Relaxed structures: Fm-3m Cu(100) on Ia-3 Dy2O3(110)

12 cells of Cu(100) on 1 of Dy2O3(110), with [05-1] along [1-1-1]; the film is strained by +4.7% and −1.3% in the plane and −2.5% along its normal. The learned potential PET-MAD placed the film on the substrate, for up to three pairs of terminations. DFT then relaxed up to 6 Å on each side of the interface, with the rest of the substrate held and the rest of the film rigid, and the same atoms of each slab alone.

The interface (Cu84Dy40O60), relaxed in r2SCAN+rVV10:
184
Lattice="9.1537 0 0 -3.0512 8.6302 0 0 0 43.2" pbc="T T F"
O 0.855 4.252 6.809
O 3.824 2.335 6.871
Dy 4.31 0.214 6.996
O 6.643 5.915 7.027
O 2.444 6.97 7.067
Dy 1.538 2.22 7.176
Dy 4.603 6.518 7.205
O 2.265 0.017 7.418
O -0.663 1.954 7.379
Dy -1.241 4.162 7.354
Dy 1.72 5.336 8.521
O 5.243 0.812 8.82
O 4.033 5.219 8.798
Dy -1.712 7.254 8.834
O 5.244 7.819 8.758
Dy 4.401 2.991 8.91
O 2.08 3.1 9.095
O 6.592 3.377 9.055
O -0.466 5.39 9.056
Dy 7.465 1.255 9.161
O 2.052 6.427 10.546
O -0.734 8.53 10.471
Dy 4.372 6.618 10.59
O -0.462 2.306 10.735
Dy 4.572 0 10.822
Dy -1.512 4.323 10.81
O 6.577 6.33 10.874
Dy 1.731 2.022 11.038
O 4.048 2.21 11.038
O 6.841 0.073 11.133
Dy -1.329 7.412 12.435
O 6.577 3.229 12.511
O 4.048 5.572 12.521
O -0.475 5.248 12.599
Dy 7.825 1.357 12.676
Dy 1.722 5.672 12.676
O 0.852 0.805 12.841
O 2.054 3.459 12.753
O 0.852 7.831 12.831
Dy 4.38 3.375 12.917
O 3.904 8.624 14.225
Dy 7.432 4.454 14.304
O -2.324 6.708 14.313
O 3.779 1.839 14.456
Dy 1.526 2.158 14.544
Dy 4.577 6.473 14.544
O -0.727 2.476 14.633
O 2.324 6.237 14.776
Dy 1.722 8.491 14.785
O 5.25 4.321 14.864
Dy 7.825 0.94 16.172
O 2.199 3.51 16.248
O 0.997 0.856 16.336
O -0.852 5.114 16.258
Dy 4.38 2.958 16.413
Dy -1.722 7.273 16.413
O 0.475 7.698 16.489
O 5.628 1.086 16.578
O 5.106 7.374 16.567
Dy 1.329 5.533 16.654
Dy 1.329 2.297 18.041
O 5.375 4.233 17.962
O 8.157 2.112 18.05
O 2.577 6.612 18.193
Dy 4.577 0 18.281
Dy -1.526 4.315 18.281
O 3.526 2.018 18.37
Dy 4.774 6.334 18.522
O -2.054 6.518 18.513
O 0.727 4.397 18.601
Dy 4.786 3.102 19.893
O 0.992 1.262 19.998
O 0.472 7.544 19.989
O 5.627 0.927 20.087
Dy 7.822 1.361 20.138
Dy 1.727 5.669 20.15
O 5.1 7.771 20.208
O 6.963 3.536 20.316
O 3.892 5.109 20.301
Dy -1.744 7.699 20.355
O 3.754 2.372 21.732
Dy 4.378 0.113 21.782
O 0.886 4.328 21.768
O 6.835 6.164 21.908
Dy 1.507 2.163 22.036
Dy 4.555 6.45 22.061
O 2.318 6.781 22.112
O 8.423 1.972 22.216
O 2.205 0.022 22.327
Dy -1.329 4.201 22.323
O 5.312 7.93 23.477
Dy 1.722 5.245 23.649
Dy -1.768 7.341 23.729
O 5.198 0.82 23.764
Dy 4.365 2.947 23.754
O 4.009 5.117 23.781
Dy 7.336 1.141 23.924
O 6.556 3.298 23.873
O 2.095 3.032 24.034
O -0.49 5.551 24.015
Cu 4.779 0.846 25.834
Cu 4.319 5.141 25.793
Cu 2.507 2.411 25.892
Cu 6.563 3.42 25.872
Cu -1.178 5.515 25.98
Cu 0.7 3.989 26.236
Cu 5.884 6.975 26.233
Cu 0.19 7.606 26.245
Cu 1.219 0.354 26.284
Cu 2.208 6.262 26.327
Cu 3.826 8.238 26.337
Cu 8.457 1.829 26.365
Cu 4.552 2.973 27.407
Cu 6.499 1.558 27.739
Cu 2.583 4.336 27.75
Cu 6.063 5.035 27.699
Cu 3.115 0.897 27.767
Cu 1.058 2.244 27.935
Cu -1.074 3.697 27.855
Cu 0.464 5.774 27.908
Cu 4.068 6.452 27.909
Cu -1.549 7.176 27.912
Cu 1.999 8.034 27.918
Cu 8.621 0.041 27.983
Cu 6.297 3.287 29.536
Cu 4.312 4.671 29.549
Cu 1.29 0.427 29.578
Cu 4.824 1.204 29.568
Cu 8.345 1.88 29.572
Cu 2.838 2.61 29.566
Cu 0.762 4.014 29.596
Cu -1.318 5.418 29.608
Cu 2.274 6.146 29.581
Cu 5.82 6.839 29.605
Cu 0.242 7.631 29.578
Cu 3.777 8.341 29.586
Cu 8.628 0.057 31.325
Cu 3.034 0.776 31.325
Cu 6.594 1.495 31.325
Cu 1 2.214 31.325
Cu 4.56 2.934 31.325
Cu -1.034 3.653 31.325
Cu 2.526 4.372 31.325
Cu 6.086 5.091 31.325
Cu 0.492 5.81 31.325
Cu 4.051 6.529 31.325
Cu -1.543 7.249 31.325
Cu 2.017 7.968 31.325
Cu 1.254 0.417 33.032
Cu 4.813 1.136 33.032
Cu 8.373 1.855 33.032
Cu 2.779 2.574 33.032
Cu 6.339 3.293 33.032
Cu 0.745 4.013 33.032
Cu 4.305 4.732 33.032
Cu -1.289 5.451 33.032
Cu 2.271 6.17 33.032
Cu 5.83 6.889 33.032
Cu 0.236 7.608 33.032
Cu 3.796 8.328 33.032
Cu 8.625 0.055 34.77
Cu 3.032 0.774 34.77
Cu 6.591 1.494 34.77
Cu 0.997 2.213 34.77
Cu 4.557 2.932 34.77
Cu -1.037 3.651 34.77
Cu 2.523 4.37 34.77
Cu 6.083 5.09 34.77
Cu 0.489 5.809 34.77
Cu 4.048 6.528 34.77
Cu -1.545 7.247 34.77
Cu 2.014 7.966 34.77
Cu 1.252 0.414 36.443
Cu 4.812 1.133 36.443
Cu 8.371 1.852 36.443
Cu 2.777 2.572 36.443
Cu 6.337 3.291 36.443
Cu 0.743 4.01 36.443
Cu 4.303 4.729 36.443
Cu -1.291 5.448 36.443
Cu 2.269 6.168 36.443
Cu 5.829 6.887 36.443
Cu 0.235 7.606 36.443
Cu 3.795 8.325 36.443

The strained slab of Fm-3m Cu(100) alone (Cu84), relaxed in r2SCAN+rVV10:
84
Lattice="9.1537 0 0 -3.0512 8.6302 0 0 0 24" pbc="T T F"
Cu 1.242 0.402 6.82
Cu 4.803 1.122 6.82
Cu 8.361 1.84 6.82
Cu 2.768 2.56 6.82
Cu 6.328 3.279 6.82
Cu 0.733 3.998 6.82
Cu 4.294 4.718 6.82
Cu -1.3 5.437 6.82
Cu 2.26 6.156 6.82
Cu 5.819 6.875 6.82
Cu 0.225 7.595 6.82
Cu 3.785 8.314 6.82
Cu 8.616 0.043 8.508
Cu 3.022 0.762 8.507
Cu 6.582 1.482 8.507
Cu 0.988 2.2 8.507
Cu 4.548 2.92 8.507
Cu -1.046 3.639 8.507
Cu 2.514 4.358 8.506
Cu 6.074 5.077 8.507
Cu 0.48 5.796 8.507
Cu 4.039 6.516 8.507
Cu -1.554 7.235 8.507
Cu 2.005 7.954 8.507
Cu 1.243 0.403 10.249
Cu 4.802 1.122 10.249
Cu 8.362 1.841 10.249
Cu 2.768 2.56 10.249
Cu 6.328 3.28 10.249
Cu 0.734 3.999 10.249
Cu 4.293 4.718 10.249
Cu -1.3 5.437 10.249
Cu 2.26 6.156 10.249
Cu 5.819 6.875 10.249
Cu 0.226 7.595 10.249
Cu 3.785 8.314 10.249
Cu 8.617 0.043 12.001
Cu 3.023 0.762 12.001
Cu 6.582 1.481 12.001
Cu 0.989 2.201 12.001
Cu 4.548 2.92 12.001
Cu -1.046 3.639 12.001
Cu 2.514 4.358 12.001
Cu 6.074 5.077 12.001
Cu 0.48 5.796 12.001
Cu 4.04 6.516 12.001
Cu -1.554 7.235 12.001
Cu 2.006 7.954 12.001
Cu 1.242 0.403 13.708
Cu 4.802 1.122 13.708
Cu 8.361 1.841 13.708
Cu 2.768 2.56 13.708
Cu 6.327 3.28 13.708
Cu 0.733 3.999 13.708
Cu 4.293 4.718 13.708
Cu -1.301 5.437 13.708
Cu 2.259 6.156 13.708
Cu 5.819 6.875 13.708
Cu 0.225 7.595 13.708
Cu 3.785 8.314 13.708
Cu 8.614 0.041 15.446
Cu 3.02 0.761 15.446
Cu 6.58 1.48 15.446
Cu 0.986 2.199 15.446
Cu 4.546 2.918 15.446
Cu -1.048 3.637 15.446
Cu 2.511 4.357 15.446
Cu 6.071 5.076 15.446
Cu 0.477 5.795 15.446
Cu 4.037 6.514 15.446
Cu -1.557 7.233 15.446
Cu 2.003 7.952 15.446
Cu 1.24 0.4 17.119
Cu 4.8 1.119 17.119
Cu 8.36 1.839 17.119
Cu 2.766 2.558 17.119
Cu 6.326 3.277 17.119
Cu 0.732 3.996 17.119
Cu 4.292 4.715 17.119
Cu -1.302 5.434 17.119
Cu 2.257 6.154 17.119
Cu 5.817 6.873 17.119
Cu 0.223 7.592 17.119
Cu 3.783 8.311 17.119

The interface (Cu84Dy40O60), relaxed in r2SCAN+rVV10:
184
Lattice="9.1537 0 0 -3.0512 8.6302 0 0 0 43.2" pbc="T T F"
O 5.145 0.819 6.884
Dy 1.732 5.115 6.927
O 5.414 7.994 6.895
O 3.921 5.131 6.966
Dy 4.372 2.923 7.129
O -0.434 5.513 7.092
Dy -1.75 7.255 7.145
O 2.042 3.065 7.216
Dy 7.298 1.181 7.306
O 6.482 3.267 7.28
Dy 4.388 6.594 8.509
O -0.758 8.537 8.514
O 2.034 6.392 8.64
O -0.49 2.267 8.798
Dy -1.495 4.277 8.764
Dy 1.499 8.612 8.83
O 6.594 6.322 8.917
Dy 1.683 2.012 9.116
O 6.784 0.093 9.165
O 4.015 2.174 9.155
Dy -1.329 7.393 10.531
O 6.587 3.245 10.579
O 4.064 5.603 10.556
Dy 7.806 1.363 10.742
O -0.474 5.253 10.662
O 2.048 3.466 10.828
Dy 1.725 5.671 10.758
O 0.847 0.788 10.918
O 0.833 7.826 10.901
Dy 4.392 3.39 10.98
O 3.904 8.624 12.293
Dy 7.432 4.454 12.372
O -2.324 6.708 12.381
O 3.779 1.839 12.524
Dy 1.526 2.158 12.613
Dy 4.577 6.473 12.613
O -0.727 2.476 12.701
O 2.324 6.237 12.844
O 5.25 4.321 12.932
Dy 1.722 8.491 12.853
Dy 7.825 0.94 14.24
O 2.199 3.51 14.316
O -0.852 5.114 14.326
O 0.997 0.856 14.404
Dy 4.38 2.958 14.481
Dy -1.722 7.273 14.481
O 5.628 1.086 14.646
O 5.106 7.374 14.636
O 0.475 7.698 14.558
Dy 1.329 5.533 14.722
O 5.375 4.233 16.03
O 8.157 2.112 16.118
Dy 1.329 2.297 16.109
Dy 4.577 0 16.35
Dy -1.526 4.315 16.35
O 2.577 6.612 16.261
O 3.526 2.018 16.438
Dy 4.774 6.334 16.59
O -2.054 6.518 16.581
O 0.727 4.397 16.669
Dy 4.774 3.097 17.977
O 5.628 0.932 18.141
O 0.997 1.256 18.063
O 0.475 7.545 18.053
Dy 7.825 1.357 18.218
Dy 1.722 5.672 18.218
O 5.106 7.774 18.295
O 6.955 3.516 18.373
O 3.904 5.12 18.383
Dy -1.722 7.691 18.459
Dy 4.367 0.14 19.829
O 3.777 2.388 19.831
O 0.861 4.316 19.767
O 6.838 6.163 20.016
Dy 1.527 2.156 20.074
Dy 4.588 6.475 20.092
O 2.327 6.796 20.177
O 8.431 1.911 20.29
Dy -1.308 4.178 20.292
O 2.191 0.002 20.458
O 5.254 0.81 21.746
Dy 1.752 5.271 21.741
O 5.255 7.777 21.85
Dy 4.409 2.987 21.93
O 4.045 5.191 21.871
O 2.111 3.08 22.049
O 6.609 3.377 22.001
O -0.454 5.397 22.105
Dy -1.725 7.249 22.066
Dy 7.465 1.19 22.209
O -0.36 2.324 23.49
O 2.059 6.448 23.624
Dy 4.377 6.609 23.595
O -0.747 8.529 23.631
Dy -1.436 4.251 23.664
Dy 1.526 8.621 23.665
Dy 1.746 1.981 23.889
O 4.023 2.162 23.928
O 6.529 6.102 23.862
O 6.769 0.065 24.047
Cu 1.623 6.367 25.65
Cu -0.603 8.166 25.782
Cu 6.45 0.465 25.928
Cu 4.234 2.038 25.89
Cu -2.019 6.071 25.898
Cu 7.797 2.549 26.184
Cu 5.779 3.958 26.183
Cu 0.068 4.579 26.18
Cu 3.766 5.323 26.238
Cu 0.568 1.07 26.329
Cu 2.13 3.34 26.305
Cu 5.253 7.562 26.266
Cu 1.386 8.57 27.4
Cu -0.097 6.53 27.617
Cu 2.507 1.383 27.711
Cu 3.365 7.209 27.729
Cu 5.923 2.063 27.753
Cu 7.504 4.358 27.847
Cu 1.902 5.131 27.846
Cu -2.1 7.857 27.816
Cu 7.959 0.706 27.901
Cu 0.375 2.871 27.925
Cu 3.97 3.553 27.879
Cu 5.498 5.76 27.866
Cu 6.177 0.317 29.526
Cu 0.671 1.045 29.534
Cu 4.19 1.729 29.521
Cu 2.178 3.222 29.531
Cu 5.725 3.93 29.549
Cu 0.143 4.718 29.537
Cu 3.686 5.412 29.542
Cu 1.641 6.882 29.509
Cu 5.206 7.542 29.547
Cu -0.335 8.267 29.5
Cu 7.731 2.507 29.554
Cu -1.867 6.131 29.551
Cu 8.014 0.712 31.281
Cu 2.42 1.431 31.281
Cu 5.98 2.151 31.281
Cu 0.386 2.87 31.281
Cu 3.946 3.589 31.281
Cu 7.505 4.308 31.281
Cu 1.912 5.027 31.281
Cu 5.471 5.747 31.281
Cu -0.123 6.466 31.281
Cu 3.437 7.185 31.281
Cu -2.157 7.904 31.281
Cu 1.403 8.623 31.281
Cu 6.233 0.353 32.988
Cu 0.639 1.072 32.988
Cu 4.199 1.791 32.988
Cu 7.759 2.51 32.988
Cu 2.165 3.23 32.988
Cu 5.725 3.949 32.988
Cu 0.131 4.668 32.988
Cu 3.691 5.387 32.988
Cu -1.903 6.106 32.988
Cu 1.656 6.825 32.988
Cu 5.216 7.545 32.988
Cu -0.378 8.264 32.988
Cu 8.011 0.711 34.726
Cu 2.417 1.43 34.726
Cu 5.977 2.149 34.726
Cu 0.383 2.868 34.726
Cu 3.943 3.587 34.726
Cu 7.503 4.307 34.726
Cu 1.909 5.026 34.726
Cu 5.468 5.745 34.726
Cu -0.125 6.464 34.726
Cu 3.434 7.183 34.726
Cu -2.16 7.902 34.726
Cu 1.4 8.622 34.726
Cu 6.231 0.35 36.4
Cu 0.637 1.069 36.4
Cu 4.197 1.789 36.4
Cu 7.757 2.508 36.4
Cu 2.163 3.227 36.4
Cu 5.723 3.946 36.4
Cu 0.129 4.665 36.4
Cu 3.689 5.385 36.4
Cu -1.905 6.104 36.4
Cu 1.655 6.823 36.4
Cu 5.214 7.542 36.4
Cu -0.379 8.261 36.4
